Relaxed structures: Pbca PdS2(001) on I-4 Cu2ZnSnS4(100)

2 cells of PdS2(001) on 1 of Cu2ZnSnS4(100), with [010] along [010]; the film is strained by −1.7% and −2.9% in the plane and +4.6% along its normal. The learned potential PET-MAD placed the film on the substrate, for up to three pairs of terminations. DFT then relaxed up to 6 Å on each side of the interface, with the rest of the substrate held and the rest of the film rigid, and the same atoms of each slab alone.

The interface (18 Cu, 24 Pd, 84 S, 9 Sn and 9 Zn atoms), relaxed in r2SCAN+rVV10:
144
Lattice="5.3958 0 0 0 10.7689 0 0 0 61.44" pbc="T T F"
S 1.429 9.623 6.716
S 3.938 6.584 6.781
Sn 2.661 8.156 8.03
Cu 0.255 10.191 8.423
Zn 5.148 5.97 8.481
Cu 2.686 2.675 9.248
S 1.24 1.166 9.574
S 4.138 4.163 9.626
S 1.423 6.748 9.724
S 4.058 9.38 9.705
Cu 2.729 5.372 11.001
Cu 0.019 8.05 10.985
Zn 2.709 10.719 10.999
Sn 0.029 2.676 11.089
S 4.102 6.687 12.301
S 1.262 9.462 12.339
S 1.463 4.11 12.435
S 3.975 1.28 12.464
Cu 0 0 13.727
Cu 2.698 2.692 13.727
Zn 0 5.385 13.727
Sn 2.698 8.077 13.727
S 1.393 1.3 14.998
S 3.968 4.085 15.032
S 4.125 9.469 15.12
S 1.305 6.684 15.155
Zn 2.698 0 16.425
Sn 0 2.692 16.425
Cu 2.698 5.385 16.425
Cu 0 8.077 16.425
S 4.091 6.684 17.696
S 1.27 9.469 17.73
S 1.428 4.085 17.818
S 4.003 1.3 17.853
Cu 0 0 19.123
Cu 2.698 2.692 19.123
Zn 0 5.385 19.123
Sn 2.698 8.077 19.123
S 1.393 1.3 20.394
S 3.968 4.085 20.428
S 4.125 9.469 20.516
S 1.305 6.684 20.55
Zn 2.698 0 21.821
Sn 0 2.692 21.821
Cu 2.698 5.385 21.821
Cu 0 8.077 21.821
S 4.091 6.684 23.091
S 1.27 9.469 23.126
S 4.003 1.3 23.248
S 1.428 4.085 23.214
Cu 0 0 24.519
Cu 2.698 2.692 24.519
Zn 0 5.385 24.519
Sn 2.698 8.077 24.519
S 1.431 1.274 25.789
S 3.93 4.113 25.811
S 1.293 6.683 25.945
S 4.14 9.463 25.908
Sn 5.353 2.659 27.14
Cu 2.648 5.351 27.248
Cu 5.373 8.051 27.253
Zn 2.712 10.729 27.26
S 3.969 6.747 28.498
S 1.354 9.365 28.52
S 1.253 4.128 28.613
S 4.167 1.176 28.702
Cu 2.715 2.673 29.081
Zn 0.243 5.942 29.71
Cu 5.185 10.193 29.788
Sn 2.75 8.155 30.201
S 1.495 6.521 31.398
S 3.948 9.702 31.48
S 4.275 1.811 33.602
S 1.578 3.438 33.601
S 4.271 7.205 33.883
S 1.571 8.8 33.89
Pd 2.154 1.302 34.328
Pd 4.856 3.94 34.34
Pd 4.847 9.368 34.526
Pd 2.153 6.647 34.556
S 0.029 0.794 35.018
S 2.728 4.445 35.026
S 0.026 6.041 35.165
S 2.723 9.973 35.158
S 2.747 1.822 37.636
S 0.049 3.421 37.635
S 2.748 7.205 37.638
S 0.049 8.808 37.635
Pd 4.87 1.276 38.311
Pd 2.171 3.97 38.308
Pd 4.87 6.661 38.306
Pd 2.171 9.354 38.303
S 1.596 0.731 38.985
S 4.291 4.515 38.979
S 1.596 6.115 38.985
S 4.291 9.899 38.979
S 4.286 1.825 41.584
S 1.594 3.423 41.582
S 4.286 7.209 41.584
S 1.594 8.807 41.582
Pd 2.168 1.276 42.258
Pd 4.865 3.969 42.254
Pd 2.168 6.66 42.258
Pd 4.865 9.353 42.254
S 0.044 0.731 42.924
S 2.741 4.511 42.927
S 0.044 6.115 42.924
S 2.741 9.896 42.927
S 2.742 1.82 45.529
S 0.05 3.42 45.532
S 2.742 7.205 45.529
S 0.05 8.804 45.532
Pd 4.867 1.277 46.205
Pd 2.17 3.969 46.2
Pd 4.867 6.661 46.205
Pd 2.17 9.353 46.2
S 1.596 0.731 46.875
S 4.291 4.515 46.869
S 1.596 6.115 46.875
S 4.291 9.899 46.869
S 4.286 1.825 49.474
S 1.594 3.423 49.472
S 4.286 7.209 49.474
S 1.594 8.807 49.472
Pd 2.168 1.276 50.148
Pd 4.865 3.969 50.143
Pd 2.168 6.66 50.148
Pd 4.865 9.353 50.143
S 0.042 0.73 50.809
S 2.743 4.515 50.809
S 0.042 6.115 50.809
S 2.743 9.899 50.809
S 2.74 1.814 53.391
S 0.045 3.411 53.392
S 2.74 7.198 53.391
S 0.045 8.795 53.392
Pd 4.862 1.259 54.042
Pd 2.166 3.965 54.038
Pd 4.862 6.644 54.042
Pd 2.166 9.35 54.038
S 1.588 0.727 54.732
S 4.287 4.497 54.732
S 1.588 6.112 54.732
S 4.287 9.881 54.732

The strained slab of Pbca PdS2(001) alone (24 Pd and 48 S atoms), relaxed in r2SCAN+rVV10:
72
Lattice="5.3958 0 0 0 10.7689 0 0 0 34.56" pbc="T T F"
S 4.296 1.811 6.775
S 1.598 3.415 6.775
S 4.296 7.195 6.773
S 1.598 8.8 6.772
Pd 2.181 1.278 7.481
Pd 4.879 3.948 7.481
Pd 2.181 6.663 7.48
Pd 4.879 9.332 7.48
S 0.055 0.722 8.129
S 2.752 4.504 8.128
S 0.055 6.108 8.128
S 2.752 9.888 8.127
S 2.753 1.822 10.69
S 0.055 3.423 10.688
S 2.754 7.206 10.69
S 0.055 8.807 10.688
Pd 4.876 1.276 11.362
Pd 2.177 3.97 11.36
Pd 4.876 6.66 11.361
Pd 2.177 9.354 11.36
S 1.602 0.731 12.039
S 4.297 4.515 12.033
S 1.602 6.115 12.039
S 4.297 9.899 12.033
S 4.292 1.825 14.637
S 1.6 3.423 14.636
S 4.292 7.209 14.637
S 1.6 8.808 14.636
Pd 2.173 1.276 15.312
Pd 4.871 3.969 15.307
Pd 2.173 6.66 15.312
Pd 4.871 9.353 15.307
S 0.05 0.731 15.978
S 2.747 4.512 15.981
S 0.05 6.115 15.978
S 2.747 9.896 15.981
S 2.748 1.821 18.583
S 0.056 3.42 18.585
S 2.748 7.205 18.583
S 0.056 8.805 18.585
Pd 4.873 1.277 19.258
Pd 2.176 3.969 19.253
Pd 4.873 6.661 19.258
Pd 2.176 9.354 19.253
S 1.602 0.731 19.928
S 4.297 4.515 19.922
S 1.602 6.115 19.928
S 4.297 9.899 19.922
S 4.292 1.825 22.527
S 1.6 3.423 22.526
S 4.292 7.209 22.527
S 1.6 8.808 22.526
Pd 2.173 1.276 23.201
Pd 4.871 3.969 23.197
Pd 2.173 6.66 23.201
Pd 4.871 9.353 23.197
S 0.048 0.731 23.863
S 2.749 4.515 23.862
S 0.048 6.115 23.863
S 2.749 9.899 23.862
S 2.746 1.814 26.444
S 0.051 3.411 26.445
S 2.746 7.198 26.444
S 0.051 8.796 26.445
Pd 4.868 1.259 27.095
Pd 2.172 3.966 27.091
Pd 4.868 6.644 27.095
Pd 2.172 9.35 27.091
S 1.593 0.727 27.785
S 4.293 4.497 27.785
S 1.593 6.112 27.785
S 4.293 9.882 27.785

The interface (18 Cu, 24 Pd, 84 S, 9 Sn and 9 Zn atoms), relaxed in r2SCAN+rVV10:
144
Lattice="5.3958 0 0 0 10.7689 0 0 0 60.48" pbc="T T F"
S 1.843 4.797 6.776
S 3.369 6.274 6.88
Sn 2.123 8.341 7.991
Zn 5.387 5.524 8.166
Cu 2.264 3.329 8.366
Cu 0.347 10.395 8.756
S 1.499 1.409 9.299
S 4.068 4.079 9.452
S 4.008 9.297 9.464
S 1.252 6.74 9.675
Cu 2.706 5.37 10.769
Zn 2.773 10.751 10.762
Sn 0.036 2.68 10.854
Cu 5.345 8.118 10.917
S 4.066 6.667 12.121
S 1.294 9.521 12.131
S 4.011 1.289 12.247
S 1.458 4.083 12.23
Cu 0 0 13.527
Cu 2.698 2.692 13.527
Zn 0 5.385 13.527
Sn 2.698 8.077 13.527
S 1.393 1.3 14.797
S 3.968 4.085 14.832
S 4.125 9.469 14.919
S 1.305 6.684 14.954
Zn 2.698 0 16.225
Sn 0 2.692 16.225
Cu 2.698 5.385 16.225
Cu 0 8.077 16.225
S 4.091 6.684 17.495
S 1.27 9.469 17.53
S 1.428 4.085 17.617
S 4.003 1.3 17.652
Cu 0 0 18.922
Cu 2.698 2.692 18.922
Zn 0 5.385 18.922
Sn 2.698 8.077 18.922
S 1.393 1.3 20.193
S 3.968 4.085 20.228
S 1.305 6.684 20.35
S 4.125 9.469 20.315
Zn 2.698 0 21.62
Sn 0 2.692 21.62
Cu 2.698 5.385 21.62
Cu 0 8.077 21.62
S 4.091 6.684 22.891
S 1.27 9.469 22.925
S 4.003 1.3 23.048
S 1.428 4.085 23.013
Cu 0 0 24.318
Cu 2.698 2.692 24.318
Zn 0 5.385 24.318
Sn 2.698 8.077 24.318
S 1.361 1.334 25.556
S 3.979 4.062 25.627
S 1.315 6.675 25.736
S 4.117 9.482 25.704
Zn 2.614 0.012 26.978
Cu 2.726 5.387 27.031
Cu 0.005 8.064 27.017
Sn 0.012 2.691 27.066
S 4.11 6.678 28.243
S 1.315 9.43 28.271
S 1.432 4.14 28.413
S 3.907 1.322 28.463
Cu 4.908 10.265 29.214
Cu 3.093 3.212 29.506
Zn 0.059 5.572 29.806
Sn 3.134 8.433 29.784
S 1.486 7.025 30.884
S 4.516 3.813 30.975
S 4.391 0.924 32.614
S 1.676 10.094 32.65
S 1.653 4.739 32.944
S 4.345 6.389 32.952
Pd 1.11 1.463 33.348
Pd 3.795 9.594 33.404
Pd 3.813 4.18 33.479
Pd 1.092 6.919 33.6
S 3.244 1.971 34.001
S 0.53 9.12 34.096
S 0.545 3.551 34.22
S 3.217 7.502 34.276
S 0.583 0.931 36.622
S 3.289 4.708 36.601
S 0.589 6.323 36.609
S 3.28 10.108 36.627
Pd 3.859 1.48 37.296
Pd 1.161 4.168 37.272
Pd 3.858 6.868 37.266
Pd 1.157 9.556 37.295
S 1.737 2.026 37.958
S 4.432 3.626 37.964
S 1.737 7.411 37.958
S 4.432 9.011 37.964
S 4.435 0.934 40.561
S 1.742 4.721 40.563
S 4.435 6.319 40.561
S 1.742 10.105 40.563
Pd 1.164 1.48 41.233
Pd 3.861 4.171 41.237
Pd 1.164 6.864 41.233
Pd 3.861 9.556 41.237
S 3.288 2.023 41.906
S 0.589 3.626 41.904
S 3.288 7.407 41.906
S 0.589 9.011 41.904
S 0.583 0.931 44.511
S 3.287 4.716 44.508
S 0.583 6.316 44.511
S 3.287 10.101 44.508
Pd 3.859 1.48 45.179
Pd 1.162 4.172 45.184
Pd 3.859 6.865 45.179
Pd 1.162 9.557 45.184
S 1.737 2.026 45.848
S 1.737 7.411 45.848
S 4.432 3.626 45.854
S 4.432 9.011 45.854
S 4.435 0.934 48.451
S 1.742 4.721 48.453
S 4.435 6.319 48.451
S 1.742 10.105 48.453
Pd 1.164 1.48 49.123
Pd 3.861 4.171 49.127
Pd 1.164 6.864 49.123
Pd 3.861 9.556 49.127
S 3.286 2.026 49.788
S 0.591 3.626 49.788
S 3.286 7.411 49.788
S 0.591 9.011 49.788
S 0.587 0.922 52.371
S 3.289 4.71 52.37
S 0.587 6.307 52.371
S 3.289 10.094 52.37
Pd 3.862 1.477 53.017
Pd 1.166 4.155 53.021
Pd 3.862 6.861 53.017
Pd 1.166 9.539 53.021
S 1.742 2.008 53.711
S 4.441 3.623 53.711
S 1.742 7.393 53.711
S 4.441 9.007 53.711
